Relaxed structures from a DFT study of O on Te's site at the perfect screw dislocation in CdTe (F-43m)

They can include metastable forms and reference structures, such as a clean host or a free molecule. Learned potentials proposed many of the starting structures, and made any amorphous part.

The defect in the perfect supercell (Cd288OTe287, charge -2), relaxed in r2SCAN:
576
Lattice="24.0947 -22.7167 0 24.0947 22.7167 0 0 0 18.5481" pbc="T T T"
Te 24.086 -19.89 0.001
Cd 26.761 -18.939 0.001
Te 18.742 -16.106 0.002
Te 26.774 -16.097 0.002
Cd 21.417 -15.155 0.001
Cd 29.452 -15.144 0.001
Te 13.389 -12.313 0.004
Te 21.422 -12.311 0.003
Te 29.461 -12.304 0.001
Cd 16.066 -11.364 0.003
Cd 24.099 -11.362 0.003
Te 16.067 -8.522 0.004
Te 24.102 -8.52 0.004
Te 32.149 -8.513 -0.001
Cd 10.709 -7.577 0.004
Cd 18.745 -7.573 0.004
Cd 26.784 -7.573 0.003
Te 10.708 -4.735 0.004
Te 18.747 -4.732 0.004
Te 26.791 -4.733 0.004
Cd 5.338 -3.793 0.004
Cd 13.386 -3.786 0.004
Cd 21.427 -3.785 0.004
Cd 29.479 -3.795 0.006
Te 5.35 -0.951 0.003
Te 29.463 -0.952 0.003
Te 13.387 -0.945 0.004
Te 21.422 -0.944 0.004
Cd 8.026 0.001 0.003
Cd 16.065 0.007 0.004
Cd 24.104 -0.002 0.005
Cd 48.158 -0.018 -0.001
Te 8.033 2.841 0.002
Te 16.064 2.847 0.003
Te 24.099 2.838 0.004
Te 32.135 2.826 0.003
Te 40.158 2.815 -0.001
Cd 10.709 3.8 0.002
Cd 18.741 3.803 0.004
Cd 26.78 3.78 0.004
Cd 34.821 3.759 0.006
Te 10.715 6.638 0.001
Te 18.736 6.642 0.002
Te 26.776 6.621 0.005
Te 34.81 6.605 0.005
Cd 13.389 7.607 -0.001
Cd 21.417 7.58 0.002
Cd 29.456 7.563 0.005
Cd 37.485 7.56 0.004
Te 21.414 10.417 0.002
Te 29.452 10.405 0.005
Cd 32.131 11.348 0.004
Cd 24.091 11.359 0.004
Te 24.087 14.197 0.001
Te 32.128 14.19 0.004
Cd 26.763 15.14 0.002
Cd 18.699 15.172 0.009
Te 26.755 17.98 0.002
Te 38.793 -4.715 2.175
Cd 22.751 -18.94 2.32
Te 22.759 -16.096 2.321
Te 30.79 -16.093 2.321
Cd 17.403 -15.158 2.319
Cd 25.436 -15.147 2.32
Te 17.405 -12.313 2.321
Te 25.442 -12.306 2.321
Te 33.471 -12.302 2.32
Cd 20.082 -11.363 2.321
Cd 28.122 -11.356 2.319
Cd 36.147 -11.334 2.319
Te 12.05 -8.524 2.323
Te 20.085 -8.521 2.322
Te 28.127 -8.517 2.32
Te 36.156 -8.505 2.306
Cd 14.727 -7.574 2.322
Cd 22.764 -7.572 2.322
Cd 30.81 -7.566 2.315
Cd 38.845 -7.541 2.296
Te 6.687 -4.739 2.322
Te 14.727 -4.733 2.323
Te 22.768 -4.731 2.323
Te 30.859 -4.73 2.302
Cd 9.364 -3.789 2.322
Cd 17.407 -3.784 2.323
Cd 25.452 -3.79 2.324
Cd 33.573 -3.811 2.251
Cd 41.475 -3.823 2.296
Te 1.325 -0.955 2.317
Te 33.494 -0.968 2.305
Te 41.487 -0.966 2.306
Te 9.369 -0.948 2.321
Te 17.405 -0.943 2.323
Te 25.444 -0.949 2.324
Cd 36.201 -0.095 2.252
Cd 4.001 -0.009 2.32
Cd 12.046 0.005 2.321
Cd 20.084 0.007 2.324
Cd 28.129 -0.009 2.323
Cd 44.151 -0.016 2.318
Te 4.012 2.833 2.32
Te 12.049 2.844 2.32
Te 20.079 2.847 2.322
Te 28.118 2.834 2.324
Te 36.162 2.77 2.303
Te 44.172 2.83 2.321
Cd 6.689 3.784 2.321
Cd 14.725 3.803 2.32
Cd 22.76 3.788 2.323
Cd 30.802 3.771 2.323
Cd 38.82 3.762 2.316
Te 14.725 6.641 2.317
Te 22.756 6.627 2.322
Te 30.794 6.615 2.324
Te 38.822 6.608 2.32
Cd 9.374 7.578 2.321
Cd 17.394 7.622 2.31
Cd 25.436 7.569 2.324
Cd 33.475 7.554 2.325
Te 25.433 10.409 2.323
Te 33.469 10.399 2.324
Te 17.377 10.461 2.286
Cd 20.065 11.371 2.316
Cd 28.111 11.353 2.324
Cd 36.145 11.35 2.323
Te 20.063 14.208 2.31
Te 28.108 14.194 2.322
Cd 30.785 15.137 2.323
Cd 22.738 15.151 2.316
Te 22.702 17.988 2.288
Cd 25.385 18.919 2.31
Te 24.094 -19.882 4.64
Cd 26.77 -18.936 4.64
Te 18.744 -16.096 4.64
Te 26.774 -16.095 4.64
Cd 21.421 -15.149 4.639
Cd 29.452 -15.146 4.639
Te 13.39 -12.316 4.64
Te 21.424 -12.306 4.64
Te 29.454 -12.307 4.64
Cd 16.067 -11.365 4.639
Cd 24.102 -11.358 4.639
Cd 32.134 -11.357 4.638
Te 16.068 -8.522 4.641
Te 24.106 -8.517 4.64
Te 32.138 -8.52 4.638
Cd 10.708 -7.577 4.641
Cd 18.746 -7.572 4.641
Cd 26.788 -7.572 4.638
Cd 34.823 -7.577 4.627
Te 10.705 -4.736 4.642
Te 18.749 -4.731 4.642
Te 26.808 -4.732 4.635
Te 34.83 -4.74 4.626
Te 42.818 -4.731 4.632
Cd 5.334 -3.795 4.637
Cd 13.383 -3.787 4.641
Cd 21.43 -3.783 4.644
Cd 29.503 -3.8 4.62
Cd 37.523 -3.817 4.565
Te 5.348 -0.953 4.639
Te 29.473 -0.957 4.637
Te 37.496 -0.971 4.627
Te 45.506 -0.951 4.637
Te 13.386 -0.946 4.64
Te 21.423 -0.942 4.643
Cd 8.024 -0.005 4.64
Cd 16.064 0.007 4.64
Cd 24.107 -0.002 4.643
Cd 32.162 -0.026 4.628
Cd 40.168 -0.018 4.627
Te 8.03 2.835 4.639
Te 16.063 2.847 4.639
Te 24.099 2.839 4.643
Te 32.144 2.819 4.637
Te 40.163 2.828 4.638
Cd 34.834 3.739 4.62
Cd 10.708 3.787 4.639
Cd 18.738 3.807 4.637
Cd 26.782 3.779 4.644
Cd 42.836 3.777 4.638
Te 10.71 6.625 4.64
Te 18.73 6.647 4.629
Te 26.775 6.621 4.643
Te 34.816 6.591 4.636
Cd 13.387 7.582 4.639
Cd 21.413 7.58 4.639
Cd 29.456 7.562 4.643
Cd 37.486 7.557 4.639
Te 13.386 10.417 4.637
Te 21.409 10.418 4.635
Te 29.451 10.404 4.643
Cd 32.131 11.345 4.644
Cd 16.063 11.376 4.633
Cd 24.087 11.361 4.638
Te 16.054 14.212 4.631
Te 24.085 14.201 4.635
Te 32.126 14.188 4.642
Cd 18.732 15.148 4.637
Cd 26.762 15.142 4.639
Te 26.749 17.982 4.63
Cd 21.4 18.923 4.633
Cd 24.085 22.709 4.639
Cd 22.754 -18.936 6.959
Te 22.759 -16.094 6.959
Te 30.79 -16.094 6.959
Cd 17.405 -15.152 6.959
Cd 25.436 -15.147 6.959
Te 17.407 -12.308 6.959
Te 25.439 -12.306 6.959
Te 33.469 -12.305 6.959
Cd 20.085 -11.36 6.959
Cd 28.118 -11.358 6.959
Te 12.049 -8.526 6.959
Te 20.087 -8.518 6.959
Te 28.123 -8.519 6.959
Te 36.146 -8.518 6.959
Cd 14.727 -7.575 6.959
Cd 22.767 -7.57 6.959
Cd 30.807 -7.574 6.959
Cd 38.822 -7.557 6.958
Te 6.678 -4.737 6.96
Te 14.727 -4.734 6.959
Te 22.779 -4.729 6.959
Te 30.817 -4.736 6.959
Te 38.804 -4.723 6.96
Cd 9.357 -3.792 6.959
Cd 17.405 -3.783 6.959
Cd 25.469 -3.792 6.958
Cd 33.507 -3.804 6.959
Cd 41.483 -3.796 6.959
Te 1.333 -0.952 6.959
Te 9.366 -0.951 6.96
Te 33.485 -0.962 6.96
Te 41.496 -0.952 6.959
Te 17.404 -0.942 6.959
Te 25.45 -0.95 6.959
Cd 4.008 -0.006 6.959
Cd 12.044 -0.001 6.959
Cd 20.081 0.013 6.959
Cd 28.137 -0.015 6.959
Cd 36.173 -0.035 6.96
Cd 44.169 -0.01 6.959
Te 4.015 2.835 6.959
Te 12.046 2.838 6.959
Te 28.125 2.828 6.959
Te 36.155 2.813 6.96
Te 44.175 2.834 6.959
Te 20.074 2.854 6.959
Cd 6.692 3.783 6.959
Cd 14.723 3.793 6.959
Cd 22.757 3.79 6.959
Cd 30.811 3.765 6.959
Cd 38.828 3.768 6.959
Te 14.723 6.631 6.959
Te 22.752 6.63 6.959
Te 30.798 6.609 6.959
Te 38.825 6.614 6.959
Cd 33.483 7.539 6.959
Cd 9.373 7.575 6.959
Cd 17.401 7.586 6.959
Cd 25.432 7.573 6.959
Te 17.394 10.424 6.959
Te 25.427 10.413 6.959
Te 33.472 10.387 6.959
Cd 36.145 11.347 6.959
Cd 12.054 11.364 6.959
Cd 20.073 11.364 6.959
Cd 28.106 11.354 6.959
Te 20.072 14.201 6.959
Te 28.104 14.195 6.959
Cd 22.747 15.145 6.959
Cd 30.782 15.138 6.959
Te 22.741 17.984 6.96
Cd 25.419 18.923 6.959
Te 24.094 -19.882 9.278
Cd 26.77 -18.935 9.279
Te 18.744 -16.096 9.278
Te 26.774 -16.095 9.278
Cd 21.421 -15.149 9.279
Cd 29.452 -15.146 9.279
Te 13.39 -12.316 9.278
Te 21.424 -12.306 9.278
Te 29.454 -12.307 9.278
Cd 16.067 -11.365 9.279
Cd 24.102 -11.358 9.279
Cd 32.134 -11.356 9.28
Te 16.068 -8.522 9.278
Te 24.106 -8.517 9.278
Te 32.138 -8.52 9.28
Cd 10.708 -7.578 9.277
Cd 18.746 -7.572 9.277
Cd 26.788 -7.571 9.28
Cd 34.824 -7.578 9.292
Te 10.705 -4.736 9.277
Te 18.749 -4.731 9.276
Te 26.807 -4.732 9.282
Te 34.83 -4.74 9.292
Te 42.819 -4.731 9.286
Cd 5.333 -3.795 9.282
Cd 13.383 -3.787 9.277
Cd 21.43 -3.783 9.274
Cd 29.502 -3.8 9.297
Te 5.347 -0.953 9.28
Te 29.472 -0.957 9.282
Te 37.496 -0.971 9.293
Te 45.506 -0.951 9.281
Te 13.386 -0.946 9.279
Te 21.423 -0.942 9.276
Cd 8.024 -0.005 9.279
Cd 16.063 0.007 9.278
Cd 24.107 -0.002 9.275
Cd 32.161 -0.026 9.291
Cd 40.169 -0.018 9.292
Te 8.03 2.835 9.279
Te 16.063 2.846 9.28
Te 24.1 2.839 9.276
Te 32.143 2.819 9.282
Te 40.163 2.828 9.28
Cd 34.834 3.739 9.298
Cd 10.707 3.787 9.279
Cd 18.738 3.807 9.281
Cd 26.782 3.779 9.274
Cd 42.836 3.777 9.28
Te 10.71 6.625 9.279
Te 18.73 6.647 9.289
Te 26.775 6.621 9.275
Te 34.815 6.59 9.283
Cd 13.386 7.582 9.28
Cd 21.413 7.58 9.279
Cd 29.456 7.562 9.275
Cd 37.485 7.557 9.279
Te 13.386 10.417 9.281
Te 21.409 10.418 9.283
Te 29.451 10.404 9.275
Cd 32.131 11.345 9.274
Cd 16.063 11.375 9.285
Cd 24.086 11.362 9.28
Te 16.055 14.211 9.286
Te 24.084 14.201 9.283
Te 32.127 14.188 9.276
Cd 18.732 15.149 9.281
Cd 26.762 15.143 9.279
Te 26.747 17.983 9.29
Cd 21.401 18.923 9.286
Cd 24.085 22.709 9.28
Cd 37.522 -3.816 9.355
Cd 22.752 -18.94 11.598
Te 22.759 -16.096 11.597
Te 30.79 -16.093 11.598
Cd 17.403 -15.158 11.599
Cd 25.436 -15.147 11.598
Te 17.405 -12.313 11.597
Te 25.441 -12.306 11.597
Te 33.472 -12.302 11.598
Cd 20.082 -11.363 11.597
Cd 28.122 -11.356 11.599
Cd 36.148 -11.334 11.6
Te 12.05 -8.524 11.595
Te 20.085 -8.521 11.596
Te 28.127 -8.517 11.598
Te 36.156 -8.505 11.613
Cd 14.727 -7.574 11.595
Cd 22.764 -7.572 11.596
Cd 30.809 -7.566 11.602
Cd 38.846 -7.542 11.62
Te 6.686 -4.738 11.597
Te 14.727 -4.733 11.595
Te 22.768 -4.731 11.595
Te 30.857 -4.73 11.615
Cd 9.363 -3.789 11.596
Cd 17.407 -3.784 11.595
Cd 25.452 -3.79 11.594
Cd 41.476 -3.823 11.62
Te 1.324 -0.955 11.602
Te 33.493 -0.968 11.614
Te 41.487 -0.966 11.613
Te 9.368 -0.948 11.598
Te 17.405 -0.943 11.596
Te 25.444 -0.949 11.595
Cd 4.001 -0.009 11.599
Cd 12.045 0.005 11.597
Cd 20.084 0.007 11.595
Cd 28.129 -0.009 11.596
Cd 44.151 -0.016 11.6
Te 4.012 2.833 11.599
Te 12.049 2.844 11.599
Te 20.079 2.847 11.596
Te 28.118 2.834 11.595
Te 36.162 2.77 11.616
Te 44.172 2.83 11.598
Cd 6.689 3.784 11.598
Cd 14.725 3.802 11.599
Cd 22.76 3.788 11.595
Cd 30.801 3.771 11.596
Cd 38.82 3.762 11.602
Te 14.725 6.641 11.602
Te 22.756 6.627 11.596
Te 30.794 6.614 11.595
Te 38.822 6.608 11.598
Cd 9.374 7.578 11.598
Cd 17.394 7.622 11.609
Cd 25.436 7.569 11.594
Cd 33.475 7.555 11.594
Te 25.433 10.409 11.595
Te 33.469 10.399 11.594
Te 17.377 10.462 11.632
Cd 20.065 11.371 11.602
Cd 28.111 11.353 11.595
Cd 36.145 11.35 11.595
Te 20.063 14.208 11.607
Te 28.108 14.194 11.596
Cd 30.785 15.137 11.595
Cd 22.738 15.151 11.602
Te 22.7 17.988 11.633
Cd 25.383 18.919 11.609
Te 38.794 -4.716 11.743
Cd 33.572 -3.812 11.667
Cd 36.201 -0.096 11.668
Te 24.085 -19.89 13.918
Cd 26.761 -18.939 13.917
Te 18.742 -16.106 13.917
Te 26.774 -16.097 13.916
Cd 21.417 -15.155 13.917
Cd 29.451 -15.144 13.918
Te 13.389 -12.313 13.914
Te 21.422 -12.312 13.915
Te 29.461 -12.304 13.917
Cd 16.066 -11.364 13.915
Cd 24.1 -11.362 13.916
Cd 32.142 -11.35 13.922
Te 16.067 -8.522 13.914
Te 24.102 -8.52 13.915
Te 32.148 -8.513 13.919
Cd 10.709 -7.576 13.914
Cd 18.745 -7.573 13.914
Cd 26.784 -7.574 13.915
Cd 34.823 -7.547 13.949
Te 10.708 -4.735 13.915
Te 18.747 -4.732 13.914
Te 26.792 -4.733 13.913
Cd 5.338 -3.793 13.915
Cd 13.386 -3.786 13.914
Cd 21.427 -3.784 13.914
Cd 29.479 -3.795 13.912
Te 5.349 -0.951 13.916
Te 29.464 -0.952 13.916
Te 45.483 -0.964 13.921
Te 13.387 -0.945 13.915
Te 21.422 -0.944 13.914
Cd 8.025 0.001 13.916
Cd 16.065 0.007 13.915
Cd 24.104 -0.002 13.913
Cd 32.152 -0.02 13.928
Cd 40.14 -0.029 13.948
Cd 48.158 -0.018 13.919
Te 8.033 2.841 13.916
Te 16.064 2.847 13.916
Te 24.099 2.838 13.914
Te 32.135 2.826 13.915
Te 40.158 2.815 13.919
Cd 10.709 3.799 13.917
Cd 18.741 3.803 13.915
Cd 26.78 3.78 13.914
Cd 34.821 3.759 13.912
Cd 42.831 3.765 13.921
Te 10.715 6.638 13.918
Te 18.736 6.642 13.917
Te 26.776 6.621 13.914
Te 34.81 6.605 13.913
Cd 13.389 7.607 13.919
Cd 21.417 7.58 13.916
Cd 29.456 7.563 13.913
Cd 37.485 7.56 13.915
Te 13.391 10.444 13.921
Te 21.414 10.417 13.917
Te 29.452 10.405 13.914
Cd 32.131 11.348 13.914
Cd 24.091 11.359 13.914
Te 24.088 14.197 13.917
Te 32.128 14.19 13.914
Cd 26.763 15.14 13.916
Cd 18.701 15.172 13.909
Te 26.755 17.98 13.917
Te 34.963 -4.721 13.976
Te 42.7 -4.718 14.013
Te 37.522 -1.104 13.977
Cd 16.041 11.478 13.952
Te 16.004 14.319 14.013
Cd 21.297 18.91 13.953
Cd 37.771 -3.993 14.394
Cd 22.72 -18.966 16.233
Te 22.749 -16.117 16.233
Te 30.805 -16.078 16.233
Cd 17.404 -15.155 16.233
Cd 25.424 -15.158 16.233
Te 17.405 -12.311 16.233
Te 25.436 -12.315 16.233
Te 33.513 -12.261 16.233
Cd 20.083 -11.362 16.233
Cd 28.115 -11.362 16.233
Cd 36.189 -11.242 16.233
Te 12.05 -8.524 16.233
Te 20.084 -8.52 16.233
Te 28.119 -8.522 16.233
Te 36.261 -8.401 16.233
Cd 14.727 -7.574 16.233
Cd 22.764 -7.572 16.233
Cd 30.802 -7.573 16.233
Cd 38.819 -6.978 16.231
Te 6.687 -4.737 16.233
Te 14.727 -4.733 16.233
Te 22.767 -4.731 16.233
Te 30.815 -4.735 16.233
O 38.822 -4.735 16.234
Cd 40.936 -3.985 16.232
Cd 9.364 -3.788 16.233
Cd 17.406 -3.784 16.233
Cd 25.452 -3.79 16.233
Cd 33.51 -3.825 16.233
Te 41.424 -1.099 16.233
Te 1.327 -0.954 16.233
Te 33.493 -0.968 16.234
Te 9.369 -0.948 16.233
Te 17.405 -0.943 16.233
Te 25.441 -0.949 16.233
Cd 44.079 -0.087 16.234
Cd 4.003 -0.004 16.233
Cd 12.046 0.005 16.233
Cd 20.084 0.007 16.233
Cd 28.125 -0.009 16.233
Cd 36.191 -0.032 16.233
Te 4.018 2.838 16.233
Te 12.049 2.845 16.233
Te 20.079 2.847 16.233
Te 28.117 2.834 16.233
Te 36.151 2.812 16.233
Te 44.147 2.777 16.233
Cd 6.694 3.798 16.233
Cd 14.726 3.803 16.233
Cd 22.76 3.787 16.233
Cd 30.8 3.774 16.233
Cd 38.822 3.769 16.233
Te 14.726 6.64 16.233
Te 22.758 6.627 16.233
Te 30.793 6.617 16.233
Te 38.822 6.615 16.233
Cd 9.387 7.616 16.233
Cd 17.398 7.609 16.233
Cd 25.437 7.57 16.233
Cd 33.475 7.554 16.233
Te 17.394 10.446 16.233
Te 25.434 10.41 16.233
Te 33.469 10.399 16.233
Cd 20.073 11.383 16.233
Cd 28.111 11.353 16.233
Cd 36.145 11.351 16.233
Te 20.056 14.213 16.233
Te 28.11 14.193 16.233
Cd 22.73 15.14 16.233
Cd 30.786 15.138 16.233
Te 22.722 17.979 16.234
Cd 25.398 18.921 16.234
Cd 37.77 -3.991 18.071
Cd 32.142 -11.349 18.545
Cd 34.824 -7.547 18.518
Te 34.964 -4.721 18.491
Te 42.701 -4.717 18.452
Te 37.522 -1.103 18.491
Te 45.484 -0.964 18.546
Cd 32.152 -0.02 18.539
Cd 40.14 -0.029 18.519
Cd 42.831 3.765 18.545
Te 13.391 10.444 18.545
Cd 16.042 11.478 18.515
Te 16.002 14.319 18.451
Cd 21.299 18.909 18.516
